Relaxed surfaces of AgCdGaTe3 (Cm)

Miller indices refer to the conventional cell with roughly a = 15.1 Å, b = 4.5 Å, c = 6.5 Å, beta = 115.4°. A slab's termination, or an adsorbate's site, needn't be the most stable one. Unless it was free, the lattice is the bulk crystal's, which may come from another functional.

A (010) slab (5 Ag, 5 Cd, 5 Ga and 15 Te atoms), relaxed in r2SCAN+rVV10:
30
Lattice="6.3731 0 0 -0.0138 13.2133 0 0 0 23.1407" pbc="T T F"
Te 4.887 6.647 6.646
Te 4.745 10.789 6.835
Te 4.451 2.141 7.081
Cd 5.978 4.323 7.713
Ga 5.89 8.708 7.714
Ag 5.855 13.115 7.721
Ag 3.564 6.634 9.07
Cd 3.291 11.023 9.217
Te 1.65 0.028 9.342
Ga 3.155 2.133 9.323
Te 1.816 4.41 9.354
Te 1.517 8.682 9.395
Te 4.659 2.145 11.57
Cd 0.071 4.382 11.57
Te 4.784 6.664 11.57
Ga 6.346 8.722 11.57
Te 4.865 10.868 11.57
Ag 0.022 13.191 11.57
Te 1.517 8.682 13.745
Te 1.65 0.028 13.798
Ga 3.155 2.133 13.818
Te 1.816 4.41 13.787
Cd 3.291 11.023 13.924
Ag 3.564 6.634 14.071
Cd 5.978 4.323 15.428
Ga 5.89 8.708 15.426
Ag 5.855 13.115 15.42
Te 4.451 2.141 16.059
Te 4.745 10.789 16.306
Te 4.887 6.647 16.495

A (010) slab (8 Ag, 8 Cd, 8 Ga and 24 Te atoms), relaxed in r2SCAN+rVV10 with the first 12 atoms held:
48
Lattice="6.3731 0 0 -0.0138 13.2133 0 0 0 29.6961" pbc="T T F"
Te 1.594 0.015 13.755
Ga 3.043 2.114 13.755
Te 1.661 4.296 13.755
Ag 3.148 6.614 13.755
Te 1.393 8.727 13.755
Cd 3.128 10.94 13.755
Ag 6.341 0.008 15.941
Te 4.586 2.12 15.941
Cd 6.322 4.334 15.941
Te 4.773 6.622 15.941
Ga 6.223 8.72 15.941
Te 4.84 10.903 15.941
Te 4.887 6.626 6.534
Te 4.687 10.747 6.786
Te 4.413 2.135 7.077
Cd 5.942 4.327 7.691
Ga 5.834 8.673 7.693
Ag 5.765 13.073 7.691
Ag 3.545 6.633 8.935
Cd 3.192 10.966 9.141
Te 1.589 0.005 9.28
Ga 3.074 2.121 9.289
Te 1.77 4.415 9.35
Te 1.436 8.636 9.409
Cd 6.331 4.361 11.526
Te 4.696 6.642 11.45
Te 4.793 10.891 11.48
Ag 6.356 13.19 11.51
Te 4.587 2.111 11.551
Ga 6.218 8.719 11.582
Ga 3.039 2.113 18.114
Te 1.393 8.717 18.145
Te 1.516 0.035 18.246
Te 1.613 4.285 18.216
Ag 3.176 6.584 18.187
Cd 3.138 10.967 18.17
Te 4.63 2.03 20.288
Te 4.95 11.021 20.347
Te 4.769 6.612 20.416
Ga 6.254 8.728 20.407
Cd 0.013 4.359 20.556
Ag 0.366 0.026 20.761
Ga 2.654 2.066 22.004
Ag 2.586 6.466 22.005
Cd 2.749 10.934 22.006
Te 1.22 8.742 22.619
Te 1.507 4.14 22.91
Te 1.708 0.02 23.162
